Relaxed structures: Fm-3m BaTe(100) on P-421m BaSe3(001)

2 cells of BaTe(100) on 1 of BaSe3(001), with [010] along [100]; the film is strained by +4.1% and +4.1% in the plane and −1.1% along its normal. The learned potential PET-MAD placed the film on the substrate, for up to three pairs of terminations. DFT then relaxed up to 6 Å on each side of the interface, with the rest of the substrate held and the rest of the film rigid, and the same atoms of each slab alone.

The interface (24 Ba, 36 Se and 12 Te atoms), relaxed in r2SCAN+rVV10:
72
Lattice="7.3075 0 0 0 7.3075 0 0 0 60.48" pbc="T T F"
Se 5.935 2.296 7.457
Se 1.35 5.029 7.466
Se 7.296 3.659 8.846
Ba 7.306 0.019 9.381
Ba 3.65 3.667 9.378
Se 3.659 0.01 10.231
Se 2.22 1.436 11.467
Se 5.088 5.875 11.459
Se 5.886 2.237 11.633
Se 1.414 5.074 11.63
Se 0 3.654 12.934
Ba 0 0 13.659
Ba 3.654 3.654 13.659
Se 3.654 0 14.383
Se 2.256 1.397 15.715
Se 5.051 5.91 15.715
Se 5.91 2.256 15.831
Se 1.397 5.051 15.831
Se 0 3.654 17.163
Ba 0 0 17.887
Ba 3.654 3.654 17.887
Se 3.654 0 18.612
Se 2.256 1.397 19.944
Se 5.051 5.91 19.944
Se 5.91 2.256 20.06
Se 1.397 5.051 20.06
Se 0 3.654 21.392
Ba 0 0 22.116
Ba 3.654 3.654 22.116
Se 3.654 0 22.84
Se 2.256 1.397 24.172
Se 5.051 5.91 24.172
Se 5.91 2.256 24.289
Se 1.397 5.051 24.289
Se 0 3.654 25.62
Ba 0 0 26.345
Ba 3.654 3.654 26.345
Se 3.67 7.29 27.047
Se 2.271 1.381 28.383
Se 5.077 5.883 28.358
Se 5.891 2.228 28.583
Se 1.422 5.069 28.579
Se 0.004 3.649 29.846
Ba 0.008 0.022 30.656
Ba 3.624 3.644 30.651
Se 3.752 7.199 31.191
Se 2.329 1.327 32.469
Se 5.176 5.779 32.465
Te 5.804 1.504 35.582
Te 2.055 5.062 35.568
Ba 2.128 1.425 35.732
Ba 5.74 5.124 35.693
Te 2.128 1.427 39.141
Ba 5.778 1.447 39.082
Ba 2.108 5.084 39.079
Te 5.758 5.106 39.115
Ba 2.118 1.437 42.586
Te 5.771 1.437 42.586
Te 2.118 5.091 42.586
Ba 5.771 5.091 42.586
Te 2.118 1.437 46.058
Ba 5.771 1.437 46.058
Ba 2.118 5.091 46.058
Te 5.771 5.091 46.058
Te 5.77 1.438 49.528
Te 2.116 5.092 49.528
Ba 2.124 1.441 49.55
Ba 5.778 5.095 49.55
Ba 5.774 1.437 52.908
Ba 2.121 5.091 52.908
Te 2.12 1.438 52.991
Te 5.774 5.092 52.991

The strained slab of Fm-3m BaTe(100) alone (12 Ba and 12 Te atoms), relaxed in r2SCAN+rVV10:
24
Lattice="7.3075 0 0 0 7.3075 0 0 0 30.72" pbc="T T F"
Te 5.79 1.418 6.689
Te 2.136 5.071 6.689
Ba 2.142 1.415 6.774
Ba 5.792 5.071 6.774
Ba 5.793 1.414 10.131
Ba 2.137 5.07 10.131
Te 2.134 1.418 10.155
Te 5.789 5.073 10.155
Ba 2.135 1.417 13.626
Te 5.789 1.417 13.626
Te 2.135 5.07 13.626
Ba 5.789 5.07 13.626
Te 2.135 1.417 17.099
Ba 5.789 1.417 17.099
Ba 2.135 5.07 17.099
Te 5.789 5.07 17.099
Ba 2.141 1.42 20.591
Te 5.787 1.418 20.569
Te 2.134 5.072 20.569
Ba 5.795 5.074 20.591
Ba 5.792 1.417 23.949
Ba 2.138 5.07 23.949
Te 2.137 1.418 24.031
Te 5.791 5.071 24.031
